Relaxed point defects in Cu2ZnSnSe3S (P1)

Each is one defect in a periodic cell, named by the atoms that it adds and removes. Nearby atoms may have rearranged, and its site needn't be the most stable one. Unless it was free, the lattice is the bulk crystal's, which may come from another functional.

Se in place of one Zn atom (Cu12S6Se19Sn6Zn5, charge +2), loosely relaxed in r2SCAN:
48
Lattice="-2.8231 8.4503 5.6113 2.8437 -8.4333 5.6295 11.2493 -0.0026 0.0199" pbc="T T T"
Cu 11.228 0.02 0.052
Se 10.019 -1.553 1.426
Se 4.38 -1.527 1.433
Se 6.971 1.4 1.442
Se 1.174 1.385 1.574
Sn 2.881 -0.076 2.936
Sn 8.489 -0.092 2.871
Cu 5.788 -2.784 2.954
Cu 11.382 -2.813 2.986
Cu 5.699 2.832 2.969
Cu 0.074 2.924 3.044
Se 4.233 -4.089 4.296
S 1.429 -1.533 4.301
S 7.084 -1.511 4.316
Se 9.965 1.417 4.343
S 7.038 4.101 4.303
Se 9.965 -4.188 4.372
Se 4.33 1.442 4.405
S 1.444 4.131 4.353
Se 5.501 -6.02 5.315
Zn 0.106 -0.121 5.635
Cu 2.778 2.837 5.645
Cu 8.417 2.841 5.559
Zn 0.071 5.541 5.645
Cu 2.888 8.373 5.636
Zn 11.356 -5.733 5.678
Cu 8.393 -2.801 5.662
Cu 2.752 -2.744 5.661
Zn 5.778 -0.112 5.662
Zn 5.723 5.492 5.662
Se 4.225 -1.438 7.019
Se 9.791 -1.401 7.04
Se 1.578 1.274 7.043
Se 7.292 1.276 7.004
Se 9.741 4.233 7.014
Se 1.569 -4.317 7.054
Se 7.279 -4.316 7.071
Se 4.171 4.203 7.058
Sn -0.029 2.717 8.433
Sn 5.78 2.747 8.443
Sn 5.719 -2.886 8.539
Sn 11.288 -2.865 8.532
Cu 2.991 -0.008 8.544
Cu 8.645 0.037 8.595
S 4.499 1.091 9.777
Se 7.233 -1.374 9.96
Se 1.527 -1.339 9.967
S 9.888 1.309 9.975

Se in place of one Zn atom (Cu12S6Se19Sn6Zn5, charge +1, atomic moments summing to 0.8 μB), loosely relaxed in r2SCAN:
48
Lattice="-2.8231 8.4503 5.6113 2.8437 -8.4333 5.6295 11.2493 -0.0026 0.0199" pbc="T T T"
Cu 11.18 -0.025 0.047
Se 4.386 -1.509 1.431
Se 9.999 -1.577 1.453
Se 6.98 1.415 1.451
Se 1.157 1.36 1.559
Sn 2.886 -0.053 2.921
Sn 8.483 -0.088 2.89
Cu 5.794 -2.768 2.952
Cu 11.394 -2.82 3.003
Cu 0.098 2.917 3.04
Cu 5.726 2.854 2.979
Se 4.221 -4.072 4.277
S 1.438 -1.514 4.299
S 7.085 -1.516 4.335
S 7.052 4.112 4.321
Se 9.965 -4.183 4.388
Se 9.964 1.426 4.352
Se 4.346 1.452 4.401
S 1.451 4.147 4.352
Se 5.356 -6.131 5.175
Zn 0.114 -0.107 5.644
Cu 2.787 2.842 5.634
Cu 8.428 2.844 5.574
Zn 0.083 5.547 5.647
Cu 2.89 8.413 5.641
Zn 11.369 -5.726 5.68
Cu 8.387 -2.809 5.687
Cu 2.748 -2.739 5.66
Zn 5.775 -0.109 5.669
Zn 5.715 5.487 5.667
Se 4.245 -1.455 7.017
Se 9.809 -1.4 7.041
Se 1.585 1.288 7.038
Se 7.288 1.285 7.009
Se 9.75 4.243 7.014
Se 1.577 -4.315 7.063
Se 7.244 -4.338 7.083
Se 4.173 4.198 7.071
Sn -0.023 2.734 8.436
Sn 5.759 -2.895 8.537
Sn 11.291 -2.865 8.538
Cu 2.99 -0.036 8.509
Sn 5.775 2.741 8.462
Cu 8.648 0.039 8.591
S 4.502 1.076 9.75
Se 7.236 -1.366 9.98
Se 1.53 -1.339 9.967
S 9.892 1.317 9.975

Cu in place of one S atom (Cu13S5Se18Sn6Zn6, charge +1), loosely relaxed in r2SCAN:
48
Lattice="-2.8231 8.4503 5.6113 2.8437 -8.4333 5.6295 11.2493 -0.0026 0.0199" pbc="T T T"
Se 10.018 -1.477 1.388
Se 6.98 1.402 1.43
Se 4.383 -1.469 1.455
Se 1.404 1.355 1.462
Cu 11.15 -3.065 2.711
Cu 5.806 -2.769 2.899
Sn 8.479 -0.072 2.903
Cu 0.172 2.854 2.903
Cu 5.774 2.826 2.97
Sn 2.659 -0.309 3.065
Se 4.423 -4.212 4.326
S 7.055 -1.507 4.314
Se 4.273 1.383 4.252
Se 9.985 1.482 4.324
S 1.443 4.13 4.287
S 7.055 4.123 4.307
Se 9.97 -4.158 4.416
Cu 1.246 -1.933 4.494
Cu 2.807 2.805 5.539
Cu 8.438 -8.415 5.64
Cu 2.876 -8.347 5.616
Zn 11.37 -5.783 5.645
Cu 8.367 -2.773 5.646
Zn 5.713 -0.042 5.594
Cu 8.432 2.872 5.611
Zn 5.712 5.535 5.628
Zn 0.197 5.587 5.628
Zn 5.788 -5.794 5.714
Zn 0.059 -0.032 5.69
Cu 3.074 -3.027 5.834
Se 1.55 -4.329 7.014
Se 9.798 -1.408 7.025
Se 4.205 -1.346 7.046
Se 1.608 1.294 7.014
Se 7.222 1.315 7.01
Se -1.372 4.233 6.989
Se 4.162 4.223 6.99
Se 7.239 -4.339 7.058
Sn 5.704 -2.876 8.495
Sn 11.321 -2.838 8.55
Sn 0.07 2.733 8.507
Sn 5.685 2.772 8.467
Cu 8.585 0.032 8.568
Cu 2.981 0.07 8.601
S 4.308 1.329 9.933
S 9.889 1.294 9.929
Se 1.562 -1.333 9.97
Se 7.158 -1.339 9.96

Cu in place of one S atom (Cu13S5Se18Sn6Zn6, charge -1), loosely relaxed in r2SCAN:
48
Lattice="-2.8231 8.4503 5.6113 2.8437 -8.4333 5.6295 11.2493 -0.0026 0.0199" pbc="T T T"
Se 6.954 1.449 1.332
Se 4.393 -1.508 1.426
Se 10.046 -1.467 1.426
Se 1.348 1.371 1.453
Cu 5.85 -2.808 2.843
Sn 8.446 -0.034 2.847
Cu 5.679 2.762 2.945
Sn 2.524 -0.471 3.006
Cu 0.199 2.771 3.003
Cu 11.718 -2.24 3.09
Se 4.192 1.283 4.202
Se 4.442 -4.292 4.253
S 7.064 -1.519 4.271
S 6.98 4.04 4.309
S 1.446 4.12 4.302
Se 10.268 -3.779 4.351
Se 9.928 1.456 4.374
Cu 0.907 -2.538 5.394
Cu 2.822 2.758 5.525
Cu 14.043 -8.314 5.613
Zn 11.331 -5.615 5.584
Cu 8.431 -2.767 5.605
Zn 11.229 -0.262 5.555
Zn 5.726 -0.037 5.552
Zn 0.176 5.565 5.638
Zn 5.75 -5.902 5.671
Cu 8.395 2.919 5.705
Zn 5.71 5.447 5.729
Cu 3.234 -3.177 5.896
Se 1.473 1.233 6.893
Se 7.225 -4.367 6.967
Se 4.241 -1.394 7.033
Se 7.115 1.333 7.014
Se 4.181 4.102 7.014
Se 1.564 -4.337 7.116
Se 9.675 -1.349 7.147
Se 9.792 4.364 7.091
Cu 2.803 -0.034 8.448
Sn 0.014 2.73 8.425
Sn 5.739 -2.908 8.503
Sn 11.207 -2.849 8.598
Cu 8.456 0.13 8.593
Sn 5.683 2.749 8.766
S 4.075 1.102 9.901
S 9.831 1.362 9.924
Se 1.494 -1.354 9.968
Se 7.175 -1.383 10.005
Cu 5.6 0.033 11.207

Cu in place of one S atom (Cu13S5Se18Sn6Zn6, charge -3), loosely relaxed in r2SCAN:
48
Lattice="-2.8231 8.4503 5.6113 2.8437 -8.4333 5.6295 11.2493 -0.0026 0.0199" pbc="T T T"
Cu 5.556 0.025 0.037
Se 10.043 -1.426 1.321
Se 6.956 1.516 1.308
Se 1.424 1.412 1.377
Se 4.363 -1.506 1.471
Cu 11.481 -2.751 2.603
Sn 8.444 -0.024 2.799
Cu 5.831 -2.829 2.883
Cu 5.721 2.933 2.864
Sn 2.529 -0.348 3.005
Cu 0.393 2.673 3.163
Se 4.232 1.44 4.063
Se 4.436 -4.311 4.299
S 7.067 -1.493 4.256
S 1.602 4.172 4.292
Se 10.005 1.309 4.407
S 7.008 4.053 4.358
Se 10.849 -3.262 4.762
Cu 1.533 -1.823 4.885
Cu 2.85 -8.274 5.527
Zn 5.474 -0.104 5.456
Zn 5.926 -5.915 5.603
Zn 11.392 -5.51 5.6
Cu 8.545 -2.617 5.568
Cu 8.329 2.666 5.602
Cu 2.918 2.808 5.557
Zn 0.266 5.532 5.573
Zn 5.665 5.462 5.724
Zn 11.164 -0.181 5.923
Cu 3.041 -3.578 6.029
Se 3.464 -1.31 6.383
Se 7.344 -4.33 6.795
Se 9.816 4.195 6.864
Se 7.005 1.154 6.952
Se 1.498 1.346 6.977
Se 4.255 4.087 7.115
Se 9.63 -1.331 7.369
Se 12.818 -4.658 7.46
Sn 5.635 -2.621 8.242
Cu 2.912 -0.07 8.401
Sn 0.014 2.785 8.445
Sn 11.274 -2.915 8.597
Cu 8.325 0.16 8.725
Sn 5.923 2.783 8.809
S 4.22 1.107 9.792
S 9.812 1.421 9.919
Se 1.548 -1.371 9.952
Se 7.154 -1.395 10.135

Cu in place of one Se atom (Cu13S6Se17Sn6Zn6, charge +1), loosely relaxed in r2SCAN:
48
Lattice="-2.8231 8.4503 5.6113 2.8437 -8.4333 5.6295 11.2493 -0.0026 0.0199" pbc="T T T"
Se 4.372 -1.552 1.409
Se 9.996 -1.485 1.439
Se 1.367 1.422 1.415
Se 6.893 1.387 1.356
Cu 5.776 -2.796 2.943
Sn 2.839 -0.109 2.879
Sn 8.442 -0.053 2.908
Cu 11.349 -2.785 2.979
Cu 0.156 2.836 2.973
Cu 5.912 2.651 3.109
S 1.425 -1.525 4.339
S 7.012 -1.515 4.335
S 1.472 4.128 4.259
S 7.032 4.136 4.336
Se 4.333 -4.16 4.351
Se 9.931 -4.221 4.39
Se 4.292 1.433 4.363
Se 9.941 1.457 4.353
Cu 8.56 -2.661 5.482
Zn 5.716 -5.745 5.597
Zn 0.083 -0.106 5.639
Cu 2.729 2.846 5.618
Cu 8.414 2.844 5.626
Zn 0.108 5.505 5.585
Zn 11.39 -5.743 5.695
Cu 2.832 -2.753 5.658
Zn 5.688 -0.119 5.717
Zn 5.688 5.581 5.652
Cu 7.585 -4.484 6.904
Se 1.603 -4.343 7.039
Se 1.562 1.277 7.043
Se 7.208 1.294 7.048
Se 4.143 4.229 7.013
Se 4.246 -1.46 7.128
Se 9.756 -1.404 7.082
Se 9.772 4.247 7.052
Sn 5.896 -3.124 8.313
Sn 11.313 -2.898 8.508
Sn 0.024 2.744 8.5
Sn 5.647 2.744 8.459
Cu 2.968 0.033 8.594
Cu 8.531 0.012 8.634
Se 7.096 -1.429 9.921
S 4.27 1.311 9.942
S 9.853 1.305 9.95
Se 1.511 -1.373 9.955
Cu 5.581 -0.043 11.172
Cu 11.25 0.051 11.229

Cu in place of one Se atom (Cu13S6Se17Sn6Zn6, charge -1), loosely relaxed in r2SCAN:
48
Lattice="-2.8231 8.4503 5.6113 2.8437 -8.4333 5.6295 11.2493 -0.0026 0.0199" pbc="T T T"
Cu 0.951 1.65 1.346
Se 7.011 1.43 1.438
Se 10.08 -1.473 1.495
Se 4.306 -1.365 1.507
Sn 2.555 0.177 2.747
Cu 5.831 -2.645 2.861
Sn 8.47 -0.059 2.942
Cu 5.749 2.851 2.997
Cu 11.442 -2.816 3.057
Cu -0.028 2.94 3.347
Se 4.486 -4.179 4.131
Se 4.279 1.417 4.3
S 7.053 4.13 4.334
Se 10.018 -4.223 4.431
S 1.518 -1.543 4.355
S 7.084 -1.526 4.366
S 1.45 4.177 4.439
Se 9.954 1.364 4.504
Cu 2.932 -2.919 5.49
Zn 5.624 -5.773 5.58
Zn 5.64 -0.115 5.607
Cu 2.859 2.845 5.639
Zn 5.801 5.54 5.639
Cu 8.422 -8.37 5.658
Zn 11.506 -5.831 5.674
Cu 8.422 -2.842 5.681
Zn 0.139 -0.272 5.724
Cu 8.363 2.849 5.663
Zn 0.1 5.677 5.72
Se 2.277 -4.953 6.749
Se 7.131 -4.421 7.038
Se 4.148 -1.466 7.033
Se 1.604 1.275 7.001
Se 7.136 1.261 7.024
Se 9.79 4.245 7.039
Se 4.227 4.277 7.043
Se 9.827 -1.506 7.103
Sn 11.569 -3.092 8.415
Sn 0.063 2.733 8.435
Sn 5.681 -2.899 8.522
Cu 8.502 -0.079 8.494
Sn 5.687 2.768 8.534
Cu 2.983 0.016 8.558
S 9.817 1.246 9.762
S 4.246 1.31 9.933
Se 7.134 -1.374 10.008
Se 1.537 -1.274 10.011
Cu 11.072 -0.06 11.071

Cu in place of one Se atom (Cu13S6Se17Sn6Zn6, charge -3), loosely relaxed in r2SCAN:
48
Lattice="-2.8231 8.4503 5.6113 2.8437 -8.4333 5.6295 11.2493 -0.0026 0.0199" pbc="T T T"
Se 4.389 -1.525 1.423
Se 1.436 1.437 1.388
Se 10.152 -1.58 1.484
Sn 8.295 0.063 2.582
Cu 11.581 -2.827 2.932
Sn 2.831 -0.103 2.894
Cu 5.737 -2.835 2.997
Cu 0.138 2.773 2.972
Cu 5.629 2.901 3.343
Se 9.996 -4.126 4.2
S 1.47 4.11 4.235
S 7.037 -1.498 4.293
Se 9.949 1.349 4.321
Se 4.412 -4.262 4.429
S 1.508 -1.589 4.378
S 7.042 4.168 4.447
Se 4.248 1.377 4.482
Cu 8.554 -2.668 5.393
Zn 0.154 5.504 5.544
Cu 8.372 -8.337 5.619
Zn 5.968 -5.64 5.633
Zn 0.075 -0.142 5.608
Cu 8.449 2.774 5.575
Cu 14.049 -8.373 5.68
Zn 11.197 -5.683 5.698
Cu 2.913 -2.834 5.699
Zn 5.734 -0.235 5.718
Cu 2.643 2.838 5.675
Zn 5.745 5.671 5.75
Cu 7.67 -4.557 6.823
Se 9.185 -6.412 6.888
Se 9.817 4.227 6.915
Se 1.542 1.183 7.032
Se 7.198 1.286 7.033
Se 4.138 4.221 7.017
Se 1.556 -4.368 7.052
Se 9.725 -1.459 7.071
Se 4.394 -1.613 7.164
Sn 6.17 -3.247 8.415
Cu 2.98 -0.147 8.445
Sn 0 2.741 8.533
Sn 5.62 2.714 8.487
Sn 11.288 -2.909 8.555
Cu 8.518 0.027 8.636
S 4.167 1.219 9.775
Se 1.522 -1.346 9.934
Se 7.12 -1.314 10.075
S 9.738 1.295 10.056

Cu in place of one Zn atom (Cu13S6Se18Sn6Zn5, charge -1), loosely relaxed in r2SCAN:
48
Lattice="-2.8231 8.4503 5.6113 2.8437 -8.4333 5.6295 11.2493 -0.0026 0.0199" pbc="T T T"
Se 4.386 -1.531 1.428
Se 10.017 -1.536 1.431
Se 1.387 1.433 1.37
Se 6.97 1.392 1.418
Sn 2.806 -0.068 2.852
Sn 8.472 -0.088 2.891
Cu 0.162 2.8 2.935
Cu 5.742 2.842 2.943
Cu 5.742 -2.825 2.985
Cu 11.409 -2.804 2.973
Se 9.959 -4.206 4.344
S 1.433 -1.525 4.325
S 7.059 -1.536 4.315
Se 4.317 1.42 4.332
Se 9.952 1.432 4.35
S 1.427 4.108 4.306
S 7.038 4.096 4.32
Se 4.37 -4.233 4.391
Cu 2.831 -8.395 5.642
Cu 5.797 -5.755 5.62
Cu 2.812 -2.822 5.581
Cu 8.41 -2.81 5.634
Zn 0.105 -0.108 5.649
Zn 5.719 -0.123 5.648
Cu 2.79 2.831 5.608
Cu 8.411 2.833 5.617
Zn 0.103 5.519 5.641
Zn 11.373 -5.736 5.662
Zn 5.717 5.512 5.659
Se 7.198 -4.375 7.011
Se 1.598 -4.345 7.043
Se 4.181 -1.433 7.036
Se 9.802 -1.418 7.05
Se 1.576 1.286 7.04
Se 7.2 1.28 7.031
Se 4.168 4.209 7.045
Se 9.791 4.213 7.037
Sn 5.721 -2.918 8.485
Sn 11.306 -2.897 8.526
Sn 5.642 2.69 8.529
Sn 0.074 2.771 8.52
Cu 2.985 0.014 8.58
Cu 8.59 0.025 8.587
S 9.884 1.304 9.941
Se 1.531 -1.367 9.963
Se 7.162 -1.374 9.977
S 4.231 1.302 9.955
Cu 5.608 0.035 11.221

Cu in place of one Sn atom (Cu13S6Se18Sn5Zn6, charge -3), relaxed in r2SCAN:
48
Lattice="-2.8231 8.4503 5.6113 2.8437 -8.4333 5.6295 11.2493 -0.0026 0.0199" pbc="T T T"
Cu 5.544 -0.023 0.052
Se 10.03 -1.528 1.432
Se 6.97 1.403 1.418
Se 4.289 -1.424 1.508
Se 1.458 1.286 1.507
Cu 5.714 -2.729 2.906
Cu 2.804 -0.14 2.942
Sn 8.48 -0.078 2.894
Cu 0.228 2.75 2.915
Cu 11.473 -2.749 3.008
Cu 5.699 2.792 3.024
Se 4.22 1.355 4.228
Se 4.361 -4.196 4.344
Se 9.986 -4.187 4.34
S 1.517 -1.468 4.28
S 7.044 -1.513 4.308
S 1.423 4.101 4.31
S 7.04 4.104 4.303
Se 9.967 1.425 4.361
Zn 5.639 -0.014 5.545
Cu 2.864 2.816 5.544
Cu 2.777 -2.795 5.594
Cu 8.419 -2.789 5.609
Zn 0.18 -0.19 5.573
Cu 8.413 2.839 5.623
Cu 2.875 -8.349 5.663
Zn 5.655 -5.823 5.725
Zn 11.383 -5.73 5.674
Zn 5.723 5.515 5.66
Zn 0.215 5.591 5.717
Se 7.218 -4.35 7.026
Se 4.189 -1.421 7.02
Se 9.809 -1.398 7.042
Se 1.587 1.302 7.013
Se 7.184 1.271 7.029
Se 4.145 4.238 7.045
Se 9.813 4.223 7.035
Se 1.635 -4.387 7.058
Sn 5.686 -2.898 8.508
Sn 11.342 -2.887 8.505
Sn 0.064 2.741 8.501
Sn 5.65 2.732 8.502
Cu 2.961 0.011 8.564
Cu 8.589 0.022 8.579
S 4.256 1.284 9.943
S 9.88 1.293 9.95
Se 1.54 -1.365 9.985
Se 7.168 -1.365 9.976

Cu in place of one Sn atom (Cu13S6Se18Sn5Zn6, charge -2, atomic moments summing to 0.9 μB), loosely relaxed in r2SCAN:
48
Lattice="-2.8231 8.4503 5.6113 2.8437 -8.4333 5.6295 11.2493 -0.0026 0.0199" pbc="T T T"
Cu 5.555 -0.03 0.055
Se 10.031 -1.526 1.431
Se 6.965 1.404 1.431
Se 4.284 -1.424 1.524
Se 1.454 1.289 1.508
Cu 5.711 -2.741 2.904
Cu 2.812 -0.118 2.945
Sn 8.482 -0.09 2.892
Cu 0.219 2.762 2.922
Cu 11.471 -2.772 3
Cu 5.702 2.801 3.015
Se 4.233 1.364 4.233
Se 4.36 -4.203 4.342
Se 9.978 -4.182 4.341
S 1.538 -1.492 4.251
S 7.046 -1.512 4.312
S 1.425 4.108 4.314
S 7.041 4.108 4.305
Se 9.965 1.418 4.354
Cu 2.856 2.817 5.547
Cu 2.766 -2.814 5.589
Cu 8.421 -2.782 5.62
Zn 0.197 -0.183 5.553
Zn 5.646 -0.02 5.56
Cu 8.416 2.836 5.616
Cu 2.877 -8.348 5.662
Zn 5.657 -5.81 5.728
Zn 11.376 -5.729 5.668
Zn 5.726 5.518 5.666
Zn 0.2 5.593 5.712
Se 7.216 -4.341 7.031
Se 4.182 -1.424 7.016
Se 9.828 -1.395 7.034
Se 1.588 1.295 7.011
Se 7.185 1.281 7.034
Se 4.146 4.233 7.045
Se 9.813 4.216 7.029
Se 1.624 -4.383 7.058
Sn 5.678 -2.891 8.499
Sn 11.34 -2.884 8.517
Sn 0.058 2.736 8.496
Sn 5.652 2.731 8.511
Cu 2.969 0.01 8.566
Cu 8.587 0.018 8.575
S 9.88 1.292 9.949
Se 1.537 -1.362 9.981
Se 7.158 -1.363 9.983
S 4.256 1.288 9.952

Zn in place of one S atom (Cu12S5Se18Sn6Zn7, charge +2), relaxed in r2SCAN:
48
Lattice="-2.8231 8.4503 5.6113 2.8437 -8.4333 5.6295 11.2493 -0.0026 0.0199" pbc="T T T"
Se 4.445 -1.489 1.404
Se 10.026 -1.475 1.395
Se 1.41 1.395 1.419
Se 6.965 1.399 1.437
Cu 11.121 -3.088 2.721
Cu 5.816 -2.775 2.895
Sn 2.775 -0.22 2.946
Sn 8.473 -0.077 2.907
Cu 0.179 2.838 2.909
Cu 5.798 2.851 2.965
Se 4.312 1.419 4.247
Se 4.416 -4.186 4.315
S 7.053 -1.512 4.312
Se 9.979 1.49 4.325
S 1.447 4.122 4.281
S 7.064 4.127 4.325
Se 9.939 -4.187 4.419
Zn 1.215 -1.963 4.526
Cu 2.809 2.798 5.533
Cu 2.877 -8.344 5.617
Zn 11.354 -5.795 5.642
Cu 8.355 -2.79 5.633
Zn 5.726 -0.047 5.594
Cu 8.442 2.882 5.632
Zn 5.71 5.527 5.646
Zn 0.2 5.582 5.61
Zn 5.808 -5.754 5.675
Zn 11.192 0.043 5.834
Cu 3.07 -3.062 5.871
Se 1.54 -4.365 7.031
Se 4.204 -1.348 7.036
Se 1.604 1.303 7.019
Se 7.231 1.307 7.011
Se -1.366 4.25 7.003
Se 4.158 4.205 6.992
Se 7.244 -4.345 7.059
Se 9.751 -1.436 7.051
Sn 5.699 -2.876 8.492
Sn 0.07 2.734 8.518
Sn 5.674 2.748 8.453
Sn 11.321 -2.842 8.564
Cu 8.579 0.032 8.579
Cu 2.971 0.056 8.592
S 4.297 1.319 9.921
S 9.885 1.292 9.935
Se 1.562 -1.331 9.977
Se 7.166 -1.348 9.96
Cu 5.645 0.043 11.222

Zn in place of one S atom (Cu12S5Se18Sn6Zn7, charge -2), loosely relaxed in r2SCAN:
48
Lattice="-2.8231 8.4503 5.6113 2.8437 -8.4333 5.6295 11.2493 -0.0026 0.0199" pbc="T T T"
Se 9.989 -1.458 1.326
Se 4.391 -1.55 1.411
Se 1.32 1.4 1.421
Se 6.964 1.443 1.365
Cu 11.669 -2.589 2.602
Cu 5.821 -2.833 2.881
Sn 2.389 -0.579 2.85
Sn 8.474 -0.05 2.873
Cu 5.616 2.732 2.957
Cu 0.219 2.723 3.075
Se 4.11 1.191 4.131
S 7.079 -1.542 4.269
S 6.931 4.028 4.315
S 1.525 4.106 4.267
Se 4.346 -4.141 4.364
Se 10.516 -3.64 4.432
Se 9.991 1.356 4.432
Zn 1.141 -2.009 4.972
Zn 5.654 -0.071 5.514
Cu 2.91 2.757 5.503
Cu 14.048 -8.31 5.572
Zn 11.36 -5.597 5.62
Cu 8.524 -2.734 5.573
Cu 8.313 2.762 5.589
Zn 0.226 5.527 5.577
Cu 8.378 -8.391 5.65
Zn 5.73 -5.824 5.675
Zn 5.649 5.441 5.714
Zn 11.285 -0.108 5.965
Cu 3.032 -3.171 6.056
Se 7.264 -4.334 6.94
Se 9.844 4.171 6.872
Se 7.045 1.277 6.985
Se 4.209 -1.408 7.056
Se 1.573 1.37 7.05
Se 4.186 4.095 7.054
Se 1.549 -4.483 7.278
Se 9.63 -1.352 7.261
Sn 5.78 -2.867 8.484
Cu 2.842 -0.048 8.517
Sn 0.037 2.805 8.503
Sn 11.193 -2.904 8.589
Cu 8.386 0.176 8.633
Sn 5.752 2.776 8.836
S 9.82 1.386 9.918
Se 1.482 -1.404 9.968
Se 7.139 -1.353 10.047
S 4.059 1.145 9.961

Zn in place of one S atom (Cu12S5Se18Sn6Zn7, charge -4), loosely relaxed in r2SCAN:
48
Lattice="-2.8231 8.4503 5.6113 2.8437 -8.4333 5.6295 11.2493 -0.0026 0.0199" pbc="T T T"
Se 10.044 -1.453 1.309
Se 4.466 -1.51 1.392
Se 1.385 1.418 1.399
Cu 11.769 -2.547 2.503
Sn 8.195 -0.004 2.747
Sn 2.443 -0.573 2.814
Cu 5.869 -2.825 2.904
Cu 0.237 2.705 3.087
Cu 5.668 2.708 3.074
Se 4.162 1.17 4.156
S 1.561 4.124 4.225
Se 4.356 -4.143 4.365
Se 10.623 -3.501 4.361
Se 10.041 1.24 4.358
S 6.996 3.998 4.356
S 7.036 -1.666 4.455
Zn 1.217 -1.912 4.91
Zn 11.364 -5.485 5.526
Cu 8.418 2.644 5.521
Cu 2.955 2.793 5.459
Cu 2.806 -8.279 5.558
Zn 5.808 -5.813 5.643
Cu 8.628 -2.759 5.599
Zn 5.657 -0.157 5.573
Zn 0.317 5.537 5.554
Zn 5.731 5.488 5.737
Zn 11.29 -0.092 5.953
Cu 3.035 -3.154 6.05
Se 9.53 -6.566 6.629
Se -1.346 4.175 6.799
Se 7.397 -4.426 6.924
Se 7.072 1.271 6.992
Se 1.574 1.427 7.018
Se 4.217 4.123 7.028
Se 4.131 -1.378 7.09
Se 1.576 -4.503 7.272
Se 9.68 -1.36 7.305
Sn 5.847 -2.853 8.392
Cu 2.723 -0.014 8.496
Sn 0.05 2.826 8.491
Sn 11.238 -2.934 8.609
Cu 8.4 0.171 8.652
Sn 5.785 2.82 8.84
S 4.035 1.171 9.845
S 9.842 1.418 9.909
Se 1.509 -1.411 9.983
Se 7.16 -1.342 10.074
Cu 5.556 0.107 11.141

Zn in place of one S atom (Cu12S5Se18Sn6Zn7, charge +1, atomic moments summing to 0.8 μB), relaxed in r2SCAN:
48
Lattice="-2.8231 8.4503 5.6113 2.8437 -8.4333 5.6295 11.2493 -0.0026 0.0199" pbc="T T T"
Se 4.459 -1.475 1.371
Se 10.03 -1.476 1.399
Se 1.416 1.415 1.402
Se 6.981 1.406 1.427
Cu 11.123 -3.094 2.731
Cu 5.818 -2.746 2.89
Sn 2.769 -0.235 2.947
Sn 8.483 -0.065 2.907
Cu 0.197 2.812 2.935
Cu 5.801 2.855 2.96
Se 4.324 1.441 4.248
Se 4.402 -4.158 4.296
S 7.063 -1.502 4.315
S 1.446 4.122 4.288
S 7.069 4.13 4.324
Se 9.926 -4.211 4.412
Se 9.998 1.456 4.357
Zn 1.201 -1.967 4.551
Cu 2.82 2.81 5.539
Cu 2.88 -8.347 5.615
Zn 11.376 -5.784 5.645
Cu 8.37 -2.779 5.63
Zn 5.711 -0.037 5.578
Cu 8.451 2.879 5.622
Zn 5.715 5.531 5.639
Zn 0.205 5.589 5.619
Zn 5.781 -5.739 5.664
Zn 11.212 -0.059 5.822
Cu 3.042 -3.081 5.883
Se 4.204 -1.362 7.028
Se 1.592 1.29 6.995
Se 7.224 1.309 7.007
Se 4.162 4.22 6.998
Se -1.367 4.251 7.001
Se 1.544 -4.397 7.082
Se 7.238 -4.34 7.05
Se 9.717 -1.435 7.107
Sn 5.703 -2.879 8.495
Sn 0.082 2.732 8.502
Sn 5.658 2.737 8.452
Sn 11.322 -2.842 8.56
Cu 2.962 0.049 8.573
Cu 8.559 0.061 8.599
S 4.272 1.32 9.91
S 9.899 1.302 9.932
Se 1.564 -1.333 9.973
Se 7.163 -1.344 9.962
Cu 5.645 0.071 11.207

Zn in place of one S atom (Cu12S5Se18Sn6Zn7, charge -5, atomic moments summing to 0.7 μB), loosely relaxed in r2SCAN:
48
Lattice="-2.8231 8.4503 5.6113 2.8437 -8.4333 5.6295 11.2493 -0.0026 0.0199" pbc="T T T"
Se 10.009 -1.45 1.328
Se 4.482 -1.495 1.402
Se 1.426 1.376 1.42
Cu 11.758 -2.552 2.505
Sn 2.44 -0.627 2.813
Sn 8.177 0.026 2.767
Cu 5.865 -2.819 2.906
Cu 0.279 2.699 3.077
Cu 5.655 2.671 3.052
Se 4.146 1.139 4.144
S 1.558 4.139 4.23
Se 4.394 -4.16 4.33
Se 10.067 1.272 4.343
Se 10.646 -3.486 4.403
S 6.916 3.92 4.423
S 7.025 -1.672 4.457
Zn 1.212 -1.927 4.944
Cu 2.945 2.769 5.442
Zn 11.411 -5.492 5.542
Cu 8.418 2.623 5.543
Zn 0.294 5.58 5.546
Cu 2.8 -8.286 5.575
Zn 5.811 -5.832 5.647
Cu 8.631 -2.74 5.618
Zn 5.663 -0.151 5.575
Zn 5.738 5.441 5.759
Zn 11.285 -0.082 5.95
Cu 3.1 -3.124 5.999
Se 9.534 -6.542 6.584
Se -1.343 4.164 6.803
Se 7.357 -4.399 6.951
Se 7.013 1.302 7.019
Se 1.575 1.428 7.031
Se 4.176 4.107 7.029
Se 4.135 -1.36 7.107
Se 1.724 -4.577 7.16
Se 9.612 -1.24 7.245
Sn 5.838 -2.843 8.406
Sn 11.21 -2.988 8.527
Cu 2.72 -0.009 8.52
Sn 0.038 2.82 8.498
Cu 8.376 0.203 8.663
Sn 5.78 2.884 8.839
S 4.064 1.204 9.819
S 9.845 1.396 9.907
Se 1.511 -1.397 10.023
Se 7.177 -1.35 10.083
Cu 5.565 0.109 11.127
